Relaxed structures: Tl2CuNiF6

One point defect at a time was put into Tl2CuNiF6: F vacancy (next to 1 Cu and 1 Ni); Tl vacancy. The perfect cell has 30 atoms. Its lattice was held, and the atoms relaxed.

Tl2CuNiF6 (P4/mmm), spin-polarized, not the ground state, relaxed in r2SCAN:
{"group": "P4/mmm", "cell": {"a": 4.093, "c": 8.167}, "sites": [["Cu", "1c", 0.5, 0.5, 0], ["F", "2e", 0, 0.5, 0.5], ["F", "2f", 0, 0.5, 0], ["F", "2h", 0.5, 0.5, 0.2497], ["Ni", "1d", 0.5, 0.5, 0.5], ["Tl", "2g", 0, 0, 0.2501]]}

Tl2CuNiF6 (P4/mmm), spin-polarized, not the ground state, relaxed in r2SCAN+rVV10:
{"group": "P4/mmm", "cell": {"a": 4.07, "c": 8.127}, "sites": [["Cu", "1c", 0.5, 0.5, 0], ["F", "2e", 0, 0.5, 0.5], ["F", "2f", 0, 0.5, 0], ["F", "2h", 0.5, 0.5, 0.2497], ["Ni", "1d", 0.5, 0.5, 0.5], ["Tl", "2g", 0, 0, 0.2501]]}

A neutral F vacancy (next to 1 Cu and 1 Ni) in Tl2CuNiF6 (P4/mmm), 30-atom cell, spin-polarized, not the ground state, relaxed in r2SCAN:
{"group": "Cmm2", "cell": {"a": 5.788, "b": 17.364, "c": 8.167}, "sites": [["Cu", "2b", 0, 0.5, 0.9996], ["Cu", "4e", 0, 0.1658, 0.9998], ["F", "2b", 0, 0.5, 0.2575], ["F", "4c", 0.25, 0.25, 0.0017], ["F", "4c", 0.25, 0.25, 0.4983], ["F", "4e", 0, 0.163, 0.2596], ["F", "4e", 0, 0.1682, 0.7411], ["F", "8f", 0.2447, 0.4195, 0.9911], ["F", "8f", 0.2452, 0.4194, 0.511], ["Ni", "2b", 0, 0.5, 0.49], ["Ni", "4e", 0, 0.1656, 0.5005], ["Tl", "2a", 0, 0, 0.246], ["Tl", "2a", 0, 0, 0.754], ["Tl", "4e", 0, 0.3288, 0.7527], ["Tl", "4e", 0, 0.3313, 0.2472]]}

A neutral F vacancy (next to 1 Cu and 1 Ni) in Tl2CuNiF6 (P4/mmm), 30-atom cell, spin-polarized, not the ground state, relaxed in PBEsol (doubtful):
{"group": "Cmm2", "cell": {"a": 5.753, "b": 17.259, "c": 8.148}, "sites": [["Cu", "2b", 0, 0.5, 0.0016], ["Cu", "4e", 0, 0.1656, 0.0009], ["F", "2b", 0, 0.5, 0.7433], ["F", "4c", 0.25, 0.25, 0.5028], ["F", "4c", 0.25, 0.25, 0.9978], ["F", "4e", 0, 0.1633, 0.7419], ["F", "4e", 0, 0.1686, 0.2582], ["F", "8f", 0.2458, 0.4191, 0.0085], ["F", "8f", 0.2462, 0.419, 0.487], ["Ni", "2b", 0, 0.5, 0.5107], ["Ni", "4e", 0, 0.1656, 0.5001], ["Tl", "2a", 0, 0, 0.2457], ["Tl", "2a", 0, 0, 0.7546], ["Tl", "4e", 0, 0.3296, 0.2468], ["Tl", "4e", 0, 0.3317, 0.7538]]}

A neutral F vacancy (next to 1 Cu and 1 Ni) in Tl2CuNiF6 (P4/mmm), 30-atom cell, spin-polarized, not the ground state, relaxed in r2SCAN+rVV10:
{"group": "Cmm2", "cell": {"a": 5.756, "b": 17.267, "c": 8.127}, "sites": [["Cu", "2b", 0, 0.5, 0.9984], ["Cu", "4e", 0, 0.1658, 0], ["F", "2b", 0, 0.5, 0.2573], ["F", "4c", 0.25, 0.25, 0.0016], ["F", "4c", 0.25, 0.25, 0.4984], ["F", "4e", 0, 0.1632, 0.2589], ["F", "4e", 0, 0.1683, 0.7418], ["F", "8f", 0.2452, 0.4193, 0.9913], ["F", "8f", 0.2457, 0.4192, 0.5109], ["Ni", "2b", 0, 0.5, 0.491], ["Ni", "4e", 0, 0.1657, 0.5004], ["Tl", "2a", 0, 0, 0.246], ["Tl", "2a", 0, 0, 0.7541], ["Tl", "4e", 0, 0.3291, 0.7529], ["Tl", "4e", 0, 0.3316, 0.2471]]}

A neutral Tl vacancy in Tl2CuNiF6 (P4/mmm), 30-atom cell, spin-polarized, not the ground state, relaxed in r2SCAN:
{"group": "Cmm2", "cell": {"a": 5.788, "b": 17.364, "c": 8.167}, "sites": [["Cu", "2b", 0, 0.5, 0.9958], ["Cu", "4e", 0, 0.1646, 0.997], ["F", "2b", 0, 0.5, 0.2379], ["F", "2b", 0, 0.5, 0.7593], ["F", "4c", 0.25, 0.25, 0.5016], ["F", "4c", 0.25, 0.25, 0.9988], ["F", "4e", 0, 0.1662, 0.2387], ["F", "4e", 0, 0.1681, 0.7594], ["F", "8f", 0.247, 0.4162, 0.0016], ["F", "8f", 0.2473, 0.4161, 0.4969], ["Ni", "2b", 0, 0.5, 0.5072], ["Ni", "4e", 0, 0.1645, 0.5055], ["Tl", "2a", 0, 0, 0.2513], ["Tl", "4e", 0, 0.3332, 0.2507], ["Tl", "4e", 0, 0.3377, 0.7501]]}

A neutral Tl vacancy in Tl2CuNiF6 (P4/mmm), 30-atom cell, spin-polarized, not the ground state, relaxed in PBEsol (doubtful):
{"group": "Cmm2", "cell": {"a": 5.753, "b": 17.259, "c": 8.148}, "sites": [["Cu", "2b", 0, 0.5, 0.0052], ["Cu", "4e", 0, 0.1648, 0.004], ["F", "2b", 0, 0.5, 0.2577], ["F", "2b", 0, 0.5, 0.7401], ["F", "4c", 0.25, 0.25, 0.0019], ["F", "4c", 0.25, 0.25, 0.4983], ["F", "4e", 0, 0.1662, 0.7402], ["F", "4e", 0, 0.1673, 0.2577], ["F", "8f", 0.2449, 0.4153, 0.5035], ["F", "8f", 0.247, 0.4163, 0.9977], ["Ni", "2b", 0, 0.5, 0.495], ["Ni", "4e", 0, 0.1648, 0.4962], ["Tl", "2a", 0, 0, 0.7522], ["Tl", "4e", 0, "1/3", 0.7512], ["Tl", "4e", 0, 0.3381, 0.2486]]}

A neutral Tl vacancy in Tl2CuNiF6 (P4/mmm), 30-atom cell, spin-polarized, not the ground state, relaxed in r2SCAN+rVV10:
{"group": "Cmm2", "cell": {"a": 5.756, "b": 17.267, "c": 8.127}, "sites": [["Cu", "2b", 0, 0.5, 0.9959], ["Cu", "4e", 0, 0.1646, 0.9971], ["F", "2b", 0, 0.5, 0.2387], ["F", "2b", 0, 0.5, 0.7589], ["F", "4c", 0.25, 0.25, 0.5014], ["F", "4c", 0.25, 0.25, 0.9988], ["F", "4e", 0, 0.1663, 0.2395], ["F", "4e", 0, 0.1679, 0.7589], ["F", "8f", 0.2472, 0.4164, 0.0015], ["F", "8f", 0.2476, 0.4162, 0.4969], ["Ni", "2b", 0, 0.5, 0.507], ["Ni", "4e", 0, 0.1646, 0.5052], ["Tl", "2a", 0, 0, 0.2516], ["Tl", "4e", 0, 0.3332, 0.2508], ["Tl", "4e", 0, 0.3375, 0.7499]]}
